Relaxed crystal structures

SnW2O7 (P2/c), relaxed in HSE06:
{"group": "P2/c", "cell": {"a": 9.607, "b": 5.138, "c": 5.57, "beta": 101.11}, "sites": [["Sn", "2e", 0, 0.2058, 0.25], ["W", "4g", 0.3101, 0.2503, 0.7627], ["O", "2f", 0.5, 0.343, 0.75], ["O", "4g", 0.1276, 0.1164, 0.6482], ["O", "4g", 0.3539, -0.0326, 0.507], ["O", "4g", 0.2654, 0.4732, 0.4277]]}

Cu2W2O7 (C2/m), relaxed in HSE06:
{"group": "C2/m", "cell": {"a": 5.491, "b": 5.465, "c": 10.154, "beta": 103.04}, "sites": [["Cu", "4e", 0.25, 0.25, 0], ["W", "4i", 0.017, 0, 0.6877], ["O", "2c", 0, 0, 0.5], ["O", "4i", 0.1519, 0, 0.8773], ["O", "8j", 0.1899, 0.2469, 0.3122]]}

Cu2W4O13 (C2/m), relaxed in HSE06:
{"group": "C2/m", "cell": {"a": 5.497, "b": 5.463, "c": 17.442, "beta": 97.55}, "sites": [["Cu", "4e", 0.25, 0.25, 0], ["W", "4i", 0.0725, 0, 0.8213], ["W", "4i", 0.11, 0, 0.607], ["O", "2c", 0, 0, 0.5], ["O", "4i", 0.0893, 0, 0.714], ["O", "4i", 0.1739, 0, 0.9298], ["O", "8j", 0.134, 0.247, 0.1786], ["O", "8j", 0.1852, 0.2537, 0.393]]}

Cu6W4O15 (C2/m), relaxed in HSE06:
{"group": "C2/m", "cell": {"a": 5.527, "b": 5.51, "c": 22.283, "beta": 95.99}, "sites": [["Cu", "2c", 0, 0, 0.5], ["Cu", "2d", 0, 0.5, 0.5], ["Cu", "8j", 0.1894, 0.2444, 0.3905], ["W", "4i", 0.1042, 0, 0.0832], ["W", "4i", 0.0397, 0, 0.2499], ["O", "2a", 0, 0, 0], ["O", "8j", 0.8072, 0.2557, 0.0832], ["O", "4i", 0.07, 0, 0.1665], ["O", "8j", 0.835, 0.2449, 0.25], ["O", "4i", 0.1365, 0, 0.3342], ["O", "4i", 0.7264, 0, 0.4444]]}

In2W2O7 (C2/c), relaxed in HSE06:
{"group": "C2/c", "cell": {"a": 23.933, "b": 5.176, "c": 5.535, "beta": 98.6}, "sites": [["In", "8f", 0.1919, 0.7557, 0.1882], ["W", "8f", 0.075, 0.2516, 0.2091], ["O", "4e", 0, 0.3424, 0.25], ["O", "8f", 0.1472, 0.1301, 0.3095], ["O", "8f", 0.0579, 0.9514, 0.4563], ["O", "8f", 0.0941, 0.4597, 0.5585]]}

Cu10W8O29 (C2/m), relaxed in HSE06:
{"group": "C2/m", "cell": {"a": 5.533, "b": 5.503, "c": 41.913, "beta": 93.17}, "sites": [["Cu", "4f", 0.25, 0.25, 0.5], ["Cu", "4i", 0.4755, 0, 0.4411], ["Cu", "4i", 0.9754, 0, 0.4411], ["Cu", "8j", 0.1863, 0.2444, 0.3831], ["W", "4i", 0.0873, 0, 0.0441], ["W", "4i", 0.9866, 0, 0.1322], ["W", "4i", 0.1613, 0, 0.2204], ["W", "4i", 0.0643, 0, 0.3087], ["O", "2a", 0, 0, 0], ["O", "8j", 0.79, 0.2554, 0.0441], ["O", "8j", 0.7839, 0.2446, 0.1322], ["O", "8j", 0.8641, 0.2554, 0.2204], ["O", "8j", 0.8598, 0.2453, 0.3087], ["O", "4i", 0.0369, 0, 0.0881], ["O", "4i", 0.074, 0, 0.1763], ["O", "4i", 0.1109, 0, 0.2645], ["O", "4i", 0.1438, 0, 0.3533], ["O", "4i", 0.7131, 0, 0.4117], ["O", "4i", 0.2379, 0, 0.4705]]}

Cu10W8O29 (C2/m), relaxed in HSE06:
{"group": "C2/m", "cell": {"a": 5.541, "b": 5.497, "c": 41.921, "beta": 93.92}, "sites": [["Cu", "2c", 0, 0, 0.5], ["Cu", "2d", 0, 0.5, 0.5], ["Cu", "8j", 0.221, 0.25, 0.4411], ["Cu", "4i", 0.4434, 0, 0.3824], ["Cu", "4i", 0.9543, 0, 0.3838], ["W", "4i", 0.0915, 0, 0.0441], ["W", "4i", 0.9998, 0, 0.1323], ["W", "4i", 0.1827, 0, 0.2205], ["W", "4i", 0.0925, 0, 0.3088], ["O", "2a", 0, 0, 0], ["O", "8j", 0.7939, 0.2552, 0.0441], ["O", "8j", 0.7974, 0.2448, 0.1323], ["O", "8j", 0.8852, 0.2552, 0.2205], ["O", "8j", 0.888, 0.2453, 0.3088], ["O", "4i", 0.0456, 0, 0.0882], ["O", "4i", 0.0913, 0, 0.1764], ["O", "4i", 0.1365, 0, 0.2646], ["O", "4i", 0.1808, 0, 0.3533], ["O", "4i", 0.7087, 0, 0.4115], ["O", "4i", 0.2349, 0, 0.4707]]}

Cu10W8O29 (Fmm2), relaxed in HSE06:
{"group": "Fmm2", "cell": {"a": 5.479, "b": 84.112, "c": 5.524}, "sites": [["Cu", "8c", 0, 0.1913, 0], ["Cu", "8c", 0, 0.1919, 0.49], ["Cu", "8c", 0, 0.25, 0.0043], ["Cu", "16e", 0.25, 0.2206, 0.2528], ["W", "8c", 0, 0.0221, 0.3126], ["W", "8c", 0, 0.0662, 0.3125], ["W", "8c", 0, 0.1104, 0.3121], ["W", "8c", 0, 0.1546, 0.3109], ["O", "4a", 0, 0, 0.2514], ["O", "8c", 0, 0.0442, 0.2513], ["O", "8c", 0, 0.0883, 0.2511], ["O", "8c", 0, 0.1325, 0.2507], ["O", "8c", 0, 0.1767, 0.2474], ["O", "8c", 0, 0.2058, 0.7498], ["O", "8c", 0, 0.2354, 0.2538], ["O", "16e", 0.2456, 0.0221, 0.5167], ["O", "16e", 0.2456, 0.0662, 0.5166], ["O", "16e", 0.2456, 0.1104, 0.5162], ["O", "16e", 0.2459, 0.1546, 0.5168]]}
